Relaxed structures from a DFT study of these cases:
- an O vacancy with added 2 H near the interface of orthorhombic Hf0.5Zr0.5O2(100) on amorphous SiO2
- an O vacancy near the interface of orthorhombic Hf0.5Zr0.5O2(100) on amorphous SiO2

They can include metastable forms and reference structures, such as a clean host or a free molecule. Learned potentials proposed many of the starting structures, and made any amorphous part.

A periodic cell (H2Hf25O173Si37Zr25, charge +4), relaxed in r2SCAN:
262
Lattice="11.3069 0 0 0.0483 11.343 0 0 0 25.8547" pbc="T T T"
O 9.715 7.954 0.004
O 2.872 5.981 0.077
O 11.201 10.254 0.053
O 6.732 1.07 0.164
O 4.936 7.663 0.242
O 9.304 1.889 0.301
O 0.376 6.777 0.304
O 7.274 8.83 0.253
O 2.478 10.933 0.323
O 4.872 4.14 0.387
Zr 2.384 1.826 1.003
Zr 9.11 4.093 0.974
Hf 1.119 4.993 1.053
Hf 3.61 9.363 1.147
Zr 11.315 8.598 1.211
Hf 5.901 2.775 1.343
Zr 4.649 5.86 1.296
Zr 6.841 10.698 1.263
Hf 10.455 0.597 1.435
Hf 8.225 7.382 1.399
O 8.798 10.727 1.74
O 4.236 1.593 1.781
O 10.929 3.684 1.845
O 6.602 6.18 1.843
O 1.898 8.446 1.852
O 7.669 3.311 2.436
O 5.327 10.074 2.415
O 0.93 1.064 2.467
O 2.016 3.37 2.469
O 3.11 5.562 2.566
O 8.891 5.594 2.587
O 9.905 7.917 2.552
O 6.471 1.022 2.743
O 4.175 7.884 2.681
O 11.037 10.219 2.694
O 0.676 6.142 2.917
O 5.263 4.064 2.977
O 7.487 8.648 2.975
O 3.015 10.696 2.984
O 9.781 1.609 3.111
Zr 4.614 0.508 3.638
Zr 0.237 2.831 3.648
Zr 2.43 7.319 3.636
Zr 7.059 5.104 3.655
Zr 9.264 9.687 3.724
Hf 7.944 1.805 4.026
Hf 3.424 4.068 3.996
Hf 10.287 6.302 4.023
Hf 5.664 8.576 3.985
Hf 1.258 10.868 3.99
O 3.5 1.98 4.46
O 10.337 4.24 4.526
O 5.822 6.521 4.466
O 1.247 8.784 4.481
O 8.08 11.091 4.53
O 0.511 1.262 5.045
O 7.291 3.546 5.064
O 2.766 5.793 5.079
O 9.567 8.084 5.06
O 5.064 10.329 5.054
O 1.677 3.539 5.239
O 8.469 5.82 5.225
O 6.166 1.287 5.334
O 3.937 8.07 5.276
O 10.718 10.372 5.277
O 4.68 4.233 5.705
O 0.202 6.522 5.702
O 6.958 8.805 5.695
O 2.494 11.07 5.706
O 9.171 2.007 5.76
Zr 2.314 1.79 6.295
Zr 9.107 4.074 6.308
Zr 4.584 6.324 6.28
Zr 0.068 8.622 6.275
Zr 6.852 10.889 6.298
Hf 10.369 0.625 6.617
Hf 1.358 5.117 6.639
Hf 8.127 7.413 6.594
Hf 3.66 9.668 6.63
Hf 5.858 2.876 6.667
O 6.44 6.217 7.105
O 1.92 8.575 7.138
O 4.139 1.731 7.229
O 10.95 3.97 7.18
O 8.679 10.831 7.18
O 0.831 1.117 7.612
O 9.89 7.952 7.65
O 7.626 3.429 7.728
O 3.133 5.647 7.664
O 5.422 10.227 7.733
O 11.032 10.207 7.844
O 1.991 3.381 7.949
O 8.798 5.683 7.858
O 4.275 7.971 7.874
O 6.529 1.153 7.985
O 0.749 6.274 8.325
O 7.514 8.544 8.344
O 9.773 1.754 8.438
O 5.244 3.968 8.417
O 3.073 10.819 8.387
Zr 6.956 5.221 8.912
Zr 2.486 7.408 8.856
Zr 9.203 9.742 8.886
Zr 4.752 0.634 8.984
Zr 0.175 2.896 8.966
Hf 1.219 10.844 9.13
Hf 10.226 6.434 9.193
Hf 3.431 4.026 9.334
Hf 5.706 8.697 9.293
Hf 7.934 1.931 9.351
O 5.704 6.634 9.672
O 1.242 8.784 9.696
O 10.372 4.407 9.88
O 3.548 1.957 10.025
O 8.274 11.275 9.986
O 0.634 1.217 10.136
O 2.743 5.802 10.228
O 9.645 8.172 10.255
O 7.31 3.704 10.415
O 8.43 5.993 10.41
O 4.996 10.432 10.428
O 10.706 10.398 10.374
O 3.85 8.189 10.545
O 6.198 1.432 10.632
O 1.62 3.524 10.642
O 7.027 8.991 10.925
O 4.682 4.305 11.045
O 0.137 6.658 11.025
O 2.219 10.823 11.126
O 9.176 2.22 11.152
Zr 4.477 6.377 11.433
Zr 0.13 8.752 11.426
Zr 2.176 1.577 11.528
Zr 9.031 4.298 11.529
Hf 10.033 0.456 11.686
Zr 6.817 10.983 11.715
Hf 1.222 5.246 11.835
Hf 8.243 7.577 11.833
Hf 3.614 9.634 12.041
Hf 5.918 3.052 12.109
O 6.393 6.426 12.144
H 1.976 8.456 12.24
O 10.867 4.008 12.532
O 0.285 1.49 12.643
O 8.526 11.131 12.634
O 2.981 5.882 12.79
O 9.898 8.222 12.851
O 3.444 0.829 12.996
O 8.774 5.847 13.007
O 11.048 10.326 12.957
O 6.098 1.276 13.143
O 4.612 7.823 13.111
O 7.428 3.859 13.23
O 5.227 10.376 13.152
O 1.891 3.277 13.284
Si 0.271 2.888 13.442
O 4.496 3.362 13.535
O 7.289 8.356 13.5
Si 6.096 7.309 13.552
Si 4.832 0.508 13.818
O 0.803 5.909 13.754
Si 10.33 9.289 14.017
Si 7.79 5.203 14.165
O 2.607 9.902 14.159
H 2.319 10.825 14.245
Si 2.288 6.127 14.303
Si 3.163 3.493 14.402
O 6.463 6.094 14.6
O 0.304 8.643 14.768
O 11.002 2.688 14.88
O 2.917 4.901 15.145
O 2.608 7.482 15.114
O 9.219 9.62 15.126
Si 1.82 8.871 15.232
O 4.745 0.656 15.432
O 2.857 2.333 15.485
O 8.657 5.008 15.499
O 0.398 0.285 15.941
Si 11.063 1.754 16.203
Si 4.1 1.828 16.405
O 9.518 7.367 16.434
O 5.059 3.142 16.532
O 9.526 1.52 16.62
Si 9.206 8.954 16.631
Si 9.41 5.779 16.73
O 1.767 9.542 16.696
O 10.806 5.009 17.015
Si 0.536 10.517 17.157
O 0.564 2.629 17.289
O 7.503 3.046 17.317
O 7.786 9.162 17.415
O 10.455 9.694 17.379
Si 6.048 3.566 17.753
O 3.661 1.392 17.901
Si 8.709 2.149 17.868
Si 11.099 3.812 18.091
O 6.107 5.145 18.127
O 8.651 5.588 18.127
O 0.806 0.03 18.485
O 8.096 0.926 18.708
O 9.753 3.098 18.682
Si 7.089 8.931 18.896
Si 7.329 5.808 18.998
O 5.552 2.746 19.055
O 5.484 9.12 19.19
O 0.71 4.335 19.283
O 7.286 7.382 19.27
Si 4.241 1.857 19.37
O 1.295 6.923 19.637
O 7.855 9.928 19.91
Si 8.473 0.049 20.004
O 0.592 9.392 20.014
Si 0.34 10.97 19.972
O 10.102 11.273 20.144
O 4.681 0.548 20.184
Si 1.18 5.453 20.311
O 3.275 2.681 20.4
O 7.463 5.063 20.417
O 3.108 8.733 20.419
Si 1.569 8.246 20.532
Si 4.714 8.827 20.608
O 2.645 5.144 20.896
O 1.072 0.43 21.121
O 5.083 4.355 21.247
O 7.972 0.849 21.287
O 5.243 7.465 21.327
Si 3.556 3.938 21.414
O 0.174 5.531 21.59
Si 6.599 4.607 21.698
O 5.067 9.947 21.733
Si 4.703 0.177 21.762
O 1.058 7.957 22.056
O 7.249 3.255 22.27
Si 7.254 1.659 22.44
O 3.294 0.448 22.473
Si 1.708 0.63 22.569
O 5.758 1.072 22.595
O 6.533 5.774 22.833
Si 0.44 6.622 22.754
Si 5.513 7.03 22.86
O 3.3 3.725 23.018
O 1.377 2.089 23.207
O 4.112 6.69 23.602
O 10.407 6.747 23.651
O 1.222 10.887 23.667
O 8.117 1.401 23.796
O 1.611 6.199 23.781
O 6.185 8.219 23.755
Si 2.473 2.887 24.116
Si 2.829 6.907 24.567
O 3.367 1.851 25.002
Si 10.218 6.423 25.228
O 2.649 8.408 25.182
Si 1.132 11.087 25.247
Si 7.931 1.908 25.283
Si 5.883 8.672 25.251
O 1.831 3.588 25.505
O 10.724 4.796 25.558
O 7.431 3.407 25.662
O 5.21 10.1 25.654
O 0.598 1.214 25.787
O 8.681 5.872 25.815

A periodic cell (H2Hf25O173Si37Zr25), relaxed in r2SCAN:
262
Lattice="11.3069 0 0 0.0483 11.343 0 0 0 25.8547" pbc="T T T"
O 9.687 7.993 0.003
O 11.189 10.273 0.032
O 6.731 1.071 0.149
O 2.875 6.013 0.151
O 4.943 7.656 0.224
O 9.309 1.881 0.276
O 0.349 6.787 0.305
O 7.265 8.844 0.251
O 4.879 4.121 0.39
O 2.448 10.927 0.372
Zr 9.118 4.123 0.945
Zr 2.422 1.846 0.954
Hf 1.098 4.982 0.955
Hf 3.558 9.309 1.067
Zr 11.296 8.609 1.191
Zr 4.645 5.843 1.292
Zr 6.835 10.701 1.272
Hf 10.468 0.616 1.437
Hf 5.913 2.784 1.351
Hf 8.23 7.402 1.398
O 8.8 10.743 1.738
O 4.256 1.6 1.772
O 10.923 3.685 1.822
O 6.599 6.197 1.846
O 1.865 8.45 1.874
O 7.691 3.324 2.42
O 2.032 3.412 2.441
O 5.322 10.09 2.403
O 0.943 1.092 2.455
O 3.201 5.588 2.65
O 8.901 5.612 2.578
O 9.911 7.933 2.558
O 6.492 1.026 2.732
O 4.165 7.922 2.656
O 11.04 10.241 2.686
O 0.701 6.132 2.92
O 5.291 4.037 2.993
O 7.486 8.681 2.963
O 3.015 10.728 3.026
O 9.788 1.622 3.105
Zr 4.61 0.517 3.622
Zr 0.271 2.853 3.624
Zr 7.065 5.121 3.649
Zr 2.428 7.339 3.622
Zr 9.267 9.708 3.722
Hf 7.951 1.824 4.016
Hf 3.435 4.084 4.018
Hf 10.312 6.308 4.012
Hf 5.653 8.601 3.968
Hf 1.262 10.892 3.983
O 3.499 1.988 4.457
O 10.347 4.247 4.51
O 5.828 6.54 4.456
O 1.246 8.806 4.499
O 8.084 11.11 4.531
O 0.51 1.288 5.03
O 5.063 10.346 5.038
O 7.304 3.563 5.055
O 2.758 5.819 5.106
O 9.574 8.102 5.054
O 1.693 3.555 5.237
O 8.483 5.833 5.214
O 6.163 1.311 5.309
O 3.938 8.087 5.256
O 10.709 10.396 5.269
O 4.688 4.253 5.71
O 0.192 6.534 5.709
O 6.962 8.823 5.68
O 2.475 11.091 5.72
O 9.168 2.02 5.755
Zr 2.347 1.801 6.308
Zr 9.12 4.091 6.301
Zr 4.582 6.354 6.284
Zr 0.058 8.649 6.279
Zr 6.843 10.921 6.293
Hf 10.376 0.641 6.615
Hf 1.369 5.14 6.64
Hf 8.129 7.431 6.585
Hf 3.629 9.677 6.619
Hf 5.867 2.883 6.675
O 6.448 6.218 7.081
O 1.91 8.559 7.139
O 4.166 1.748 7.233
O 10.965 3.99 7.162
O 8.675 10.837 7.177
O 0.835 1.134 7.591
O 7.635 3.474 7.719
O 3.144 5.662 7.663
O 9.891 7.97 7.653
O 5.367 10.234 7.661
O 11.012 10.229 7.838
O 6.607 1.181 7.923
O 2.005 3.393 7.944
O 8.815 5.704 7.852
O 4.285 7.983 7.863
O 0.757 6.272 8.332
O 7.503 8.495 8.329
O 9.783 1.822 8.403
O 5.257 3.991 8.423
O 3.055 10.788 8.397
Zr 6.957 5.274 8.901
Zr 2.513 7.408 8.857
Zr 9.1 9.761 8.902
Zr 4.855 0.556 9.024
Zr 0.189 2.91 8.952
Hf 1.204 10.83 9.121
Hf 10.233 6.474 9.188
Hf 7.952 1.991 9.33
Hf 3.45 3.977 9.347
Hf 5.706 8.826 9.303
O 5.729 6.66 9.689
O 1.23 8.76 9.685
O 10.385 4.431 9.872
O 8.432 0.081 10.058
O 0.653 1.226 10.086
O 3.564 1.949 10.058
O 2.753 5.779 10.22
O 9.643 8.193 10.266
O 7.317 3.754 10.413
O 8.445 6.021 10.411
O 10.716 10.397 10.38
O 3.826 8.166 10.544
O 6.198 1.502 10.553
O 1.607 3.525 10.637
O 4.757 10.454 10.593
O 0.136 6.668 11.025
O 7.02 8.948 10.95
O 4.684 4.307 11.051
O 9.177 2.285 11.172
O 2.112 10.777 11.179
Zr 4.505 6.386 11.401
Zr 0.142 8.789 11.418
Zr 2.171 1.522 11.498
Zr 9.057 4.322 11.512
Zr 6.763 10.967 11.518
Hf 9.929 0.445 11.673
Hf 1.233 5.256 11.801
Hf 8.248 7.582 11.845
Hf 5.938 3.064 12.074
Hf 3.598 9.616 12.08
O 6.411 6.381 12.16
H 1.94 8.424 12.286
O 10.881 4.035 12.539
O 0.261 1.498 12.612
O 8.464 11.097 12.623
O 2.98 5.895 12.772
O 9.914 8.216 12.863
O 3.401 0.8 13.032
O 6.042 1.278 13.044
O 8.789 5.84 13.026
O 11.02 10.352 12.983
O 4.629 7.779 13.13
O 7.453 3.832 13.248
O 5.208 10.341 13.208
O 1.904 3.283 13.27
Si 0.287 2.886 13.403
O 4.519 3.382 13.538
Si 6.11 7.262 13.562
O 7.316 8.284 13.556
O 0.802 5.927 13.745
Si 4.832 0.49 13.78
Si 10.301 9.307 14.008
Si 7.8 5.181 14.159
O 2.569 9.914 14.215
Si 2.287 6.146 14.273
H 2.28 10.839 14.255
Si 3.171 3.515 14.368
O 6.459 6.039 14.619
O 0.252 8.674 14.825
O 11.067 2.703 14.873
O 2.922 4.923 15.124
O 2.572 7.491 15.128
O 9.187 9.625 15.133
Si 1.779 8.877 15.254
O 4.791 0.707 15.408
O 2.875 2.375 15.488
O 8.667 5.007 15.512
O 0.411 0.296 15.97
Si 11.099 1.78 16.191
Si 4.132 1.862 16.37
O 5.08 3.183 16.538
O 9.508 7.372 16.468
O 9.551 1.56 16.597
Si 9.181 8.958 16.625
Si 9.408 5.779 16.739
O 1.728 9.523 16.742
O 10.812 5.018 17.037
Si 0.508 10.518 17.176
O 0.578 2.645 17.306
O 7.524 3.062 17.316
O 7.758 9.161 17.419
O 10.411 9.718 17.394
Si 6.071 3.585 17.756
O 3.699 1.413 17.873
Si 8.728 2.156 17.853
Si 11.104 3.82 18.11
O 8.666 5.573 18.146
O 6.128 5.158 18.157
O 0.761 0.032 18.51
O 8.118 0.916 18.671
O 9.763 3.087 18.695
Si 7.064 8.918 18.895
O 5.593 2.743 19.05
Si 7.358 5.814 19.027
O 5.451 9.054 19.18
Si 4.276 1.855 19.347
O 0.683 4.341 19.326
O 7.322 7.388 19.298
O 1.293 6.907 19.683
O 7.776 9.957 19.907
Si 8.441 0.055 19.994
O 0.589 9.384 20.03
Si 0.307 10.957 19.997
O 4.723 0.535 20.138
O 10.057 11.21 20.159
O 3.314 2.67 20.384
O 7.488 5.071 20.447
Si 1.173 5.442 20.37
O 3.094 8.728 20.434
Si 1.556 8.24 20.572
Si 4.7 8.792 20.62
O 2.639 5.103 20.923
O 0.995 0.449 21.142
O 5.091 4.378 21.199
O 7.948 0.9 21.25
Si 3.582 3.914 21.43
O 5.215 7.441 21.352
Si 4.695 0.164 21.723
Si 6.589 4.624 21.712
O 0.185 5.532 21.654
O 5.086 9.939 21.701
O 1.043 7.96 22.086
O 7.217 3.261 22.281
O 3.263 0.41 22.363
Si 7.23 1.665 22.442
Si 1.697 0.662 22.569
O 5.737 1.064 22.565
Si 0.448 6.631 22.826
O 6.506 5.771 22.854
Si 5.473 7.023 22.902
O 3.391 3.675 23.026
O 1.406 2.146 23.144
O 4.09 6.684 23.647
O 10.397 6.774 23.679
O 6.177 8.226 23.749
O 1.228 10.93 23.674
O 8.098 1.391 23.782
O 1.621 6.223 23.842
Si 2.518 2.859 24.134
Si 2.827 6.955 24.663
O 3.313 1.733 24.957
O 2.663 8.485 25.154
Si 7.931 1.905 25.282
Si 10.194 6.448 25.272
Si 5.881 8.684 25.255
Si 1.14 11.106 25.264
O 1.88 3.594 25.484
O 10.693 4.802 25.521
O 7.443 3.41 25.631
O 5.209 10.111 25.63
O 0.593 1.233 25.78
O 8.645 5.903 25.813

A periodic cell (H2Hf25O173Si37Zr25), relaxed in r2SCAN:
262
Lattice="11.3069 0 0 0.0483 11.343 0 0 0 25.8547" pbc="T T T"
O 9.677 7.987 0.007
O 11.181 10.267 0.032
O 6.724 1.058 0.166
O 2.87 6 0.171
O 4.937 7.64 0.231
O 9.298 1.878 0.291
O 0.334 6.774 0.323
O 7.255 8.834 0.253
O 4.865 4.104 0.407
O 2.438 10.912 0.379
Hf 1.083 4.966 0.949
Zr 2.414 1.838 0.96
Zr 9.104 4.118 0.95
Hf 3.546 9.288 1.062
Zr 11.285 8.604 1.193
Zr 4.637 5.828 1.305
Zr 6.824 10.684 1.283
Hf 10.459 0.607 1.442
Hf 5.902 2.77 1.368
Hf 8.221 7.394 1.402
O 8.791 10.734 1.742
O 4.243 1.587 1.786
O 10.909 3.678 1.827
O 6.591 6.186 1.855
O 1.852 8.438 1.882
O 7.682 3.315 2.435
O 2.02 3.408 2.444
O 5.309 10.083 2.417
O 0.931 1.086 2.468
O 8.891 5.606 2.582
O 9.901 7.924 2.561
O 3.2 5.582 2.674
O 4.152 7.914 2.663
O 11.032 10.231 2.69
O 6.474 1.018 2.752
O 0.692 6.12 2.941
O 5.279 4.026 3.008
O 7.471 8.673 2.967
O 3.002 10.719 3.041
O 9.779 1.611 3.115
Zr 4.589 0.504 3.634
Zr 0.254 2.851 3.626
Zr 2.414 7.327 3.627
Zr 7.053 5.114 3.655
Zr 9.26 9.697 3.728
Hf 7.941 1.809 4.027
Hf 3.419 4.077 4.031
Hf 10.296 6.299 4.019
Hf 5.636 8.593 3.973
Hf 1.248 10.882 3.994
O 3.486 1.984 4.469
O 10.316 4.237 4.511
O 5.809 6.531 4.466
O 1.23 8.788 4.505
O 8.077 11.095 4.531
O 0.501 1.283 5.046
O 7.285 3.553 5.067
O 2.739 5.813 5.132
O 9.557 8.091 5.057
O 5.05 10.341 5.059
O 1.668 3.557 5.238
O 8.455 5.83 5.216
O 6.175 1.293 5.348
O 3.928 8.085 5.273
O 10.704 10.382 5.277
O 4.675 4.248 5.725
O 0.167 6.517 5.733
O 6.944 8.815 5.681
O 2.459 11.074 5.732
O 9.159 2.009 5.764
Zr 2.301 1.801 6.304
Zr 9.093 4.08 6.301
Zr 4.561 6.348 6.29
Zr 0.063 8.631 6.28
Zr 6.848 10.892 6.311
Hf 10.361 0.63 6.625
Hf 8.104 7.431 6.593
Hf 3.641 9.682 6.642
Hf 5.852 2.873 6.679
Hf 1.353 5.134 6.669
O 6.411 6.236 7.112
O 4.134 1.724 7.209
O 10.944 3.969 7.155
O 1.913 8.549 7.153
O 8.679 10.825 7.174
O 0.826 1.122 7.625
O 9.872 7.952 7.64
O 7.617 3.43 7.733
O 3.133 5.665 7.701
O 5.404 10.241 7.715
O 8.747 5.686 7.826
O 11.039 10.204 7.838
O 1.994 3.394 7.935
O 4.271 7.993 7.886
O 6.525 1.159 8.001
O 7.495 8.563 8.337
O 9.766 1.73 8.423
O 5.229 3.962 8.426
O 0.735 6.25 8.39
O 3.055 10.807 8.39
Zr 6.913 5.23 8.927
Zr 2.509 7.427 8.901
Zr 9.227 9.742 8.907
Zr 4.745 0.64 8.998
Zr 0.172 2.891 8.955
Hf 10.156 6.404 9.16
Hf 1.202 10.83 9.18
Hf 5.699 8.722 9.322
Hf 7.948 1.946 9.37
Hf 3.418 4.053 9.358
O 5.658 6.645 9.687
O 1.211 8.739 9.717
O 10.223 4.31 9.754
O 3.537 2.002 9.995
O 8.289 11.283 9.977
O 0.602 1.228 10.145
O 9.599 8.16 10.224
O 2.748 5.818 10.258
O 7.301 3.71 10.429
O 8.346 5.993 10.379
O 10.732 10.347 10.382
O 5.083 10.468 10.374
O 6.194 1.459 10.637
O 1.58 3.575 10.619
O 3.828 8.245 10.607
O 7.033 8.98 10.943
O 2.312 10.941 11.046
O 4.672 4.321 11.061
O 10.996 6.388 11.092
O 9.172 2.214 11.165
Zr 2.183 1.604 11.514
Zr 9.072 4.313 11.494
Zr 4.452 6.439 11.478
Zr 0.172 8.492 11.479
Hf 10.066 0.412 11.671
Zr 6.826 10.992 11.706
H 1.591 7.259 11.777
Hf 8.255 7.57 11.834
Hf 1.219 5.358 11.864
Hf 5.929 3.072 12.097
O 6.39 6.422 12.158
Hf 3.535 9.759 12.227
H 1.854 8.883 12.292
O 10.866 4.013 12.548
O 0.296 1.496 12.639
O 8.53 11.128 12.619
O 3.547 0.834 12.905
O 3.062 5.817 12.89
O 9.897 8.212 12.897
O 11.027 10.352 12.947
O 8.778 5.844 13.002
O 6.154 1.314 13.153
O 7.438 3.854 13.241
O 4.636 7.828 13.159
O 5.327 10.4 13.182
O 1.907 3.275 13.278
Si 0.286 2.891 13.431
O 7.324 8.329 13.527
O 4.516 3.358 13.57
Si 6.117 7.306 13.566
Si 4.888 0.531 13.81
O 0.832 5.901 13.808
Si 10.389 9.313 14.012
O 2.801 9.849 14.109
Si 7.801 5.199 14.15
Si 3.163 3.496 14.398
Si 2.322 6.115 14.363
O 6.482 6.083 14.618
O 0.402 8.694 14.716
O 11.063 2.701 14.898
Si 1.96 8.943 15.125
O 2.895 4.861 15.215
O 2.612 7.452 15.192
O 9.288 9.62 15.155
O 4.809 0.706 15.429
O 2.858 2.32 15.478
O 8.681 5.005 15.49
O 0.375 0.291 15.983
Si 11.07 1.761 16.212
Si 4.11 1.844 16.383
O 9.567 7.351 16.445
O 5.036 3.186 16.55
O 9.513 1.568 16.607
Si 9.278 8.94 16.642
O 1.852 9.57 16.634
Si 9.421 5.766 16.724
O 10.808 4.986 17.043
Si 0.617 10.486 17.137
O 0.547 2.607 17.347
O 7.49 3.082 17.304
O 7.856 9.147 17.448
O 10.538 9.65 17.4
Si 6.037 3.599 17.755
O 3.684 1.399 17.886
Si 8.685 2.171 17.854
Si 11.08 3.799 18.129
O 8.648 5.582 18.117
O 6.107 5.174 18.158
O 0.96 11.285 18.504
O 8.045 0.951 18.686
O 9.72 3.094 18.707
Si 7.119 8.918 18.909
Si 7.353 5.815 19.018
O 5.569 2.758 19.053
O 5.499 9.06 19.184
O 0.658 4.33 19.343
O 7.345 7.385 19.325
Si 4.266 1.849 19.352
O 1.286 6.901 19.695
O 7.826 9.963 19.922
Si 8.47 0.076 19.973
Si 0.347 10.945 19.963
O 10.101 11.286 20.004
O 4.729 0.531 20.137
O 0.546 9.366 20.114
O 3.303 2.654 20.398
O 7.481 5.053 20.43
Si 1.163 5.434 20.376
O 3.098 8.733 20.394
Si 1.565 8.232 20.583
Si 4.707 8.788 20.6
O 2.631 5.089 20.928
O 0.998 0.438 21.138
O 5.085 4.362 21.208
O 8.036 0.883 21.28
O 5.195 7.433 21.348
Si 3.574 3.902 21.436
Si 4.702 0.154 21.717
Si 6.589 4.609 21.701
O 0.182 5.523 21.666
O 5.08 9.927 21.697
O 1.115 7.923 22.114
O 7.226 3.247 22.268
O 3.275 0.412 22.37
Si 7.259 1.651 22.435
O 5.769 1.039 22.545
Si 1.702 0.649 22.562
O 6.505 5.763 22.839
Si 0.465 6.613 22.84
Si 5.464 7.009 22.894
O 3.385 3.665 23.034
O 1.404 2.13 23.148
O 4.087 6.661 23.653
O 10.41 6.778 23.687
O 1.234 10.92 23.675
O 8.097 1.39 23.798
O 6.164 8.211 23.75
O 1.615 6.179 23.873
Si 2.512 2.846 24.136
Si 2.827 6.928 24.671
O 3.307 1.725 24.969
O 2.656 8.461 25.16
Si 7.92 1.897 25.295
Si 10.187 6.442 25.274
Si 5.872 8.669 25.256
Si 1.134 11.098 25.264
O 1.868 3.581 25.487
O 10.679 4.792 25.523
O 7.427 3.4 25.647
O 5.199 10.095 25.639
O 0.586 1.223 25.788
O 8.635 5.897 25.815
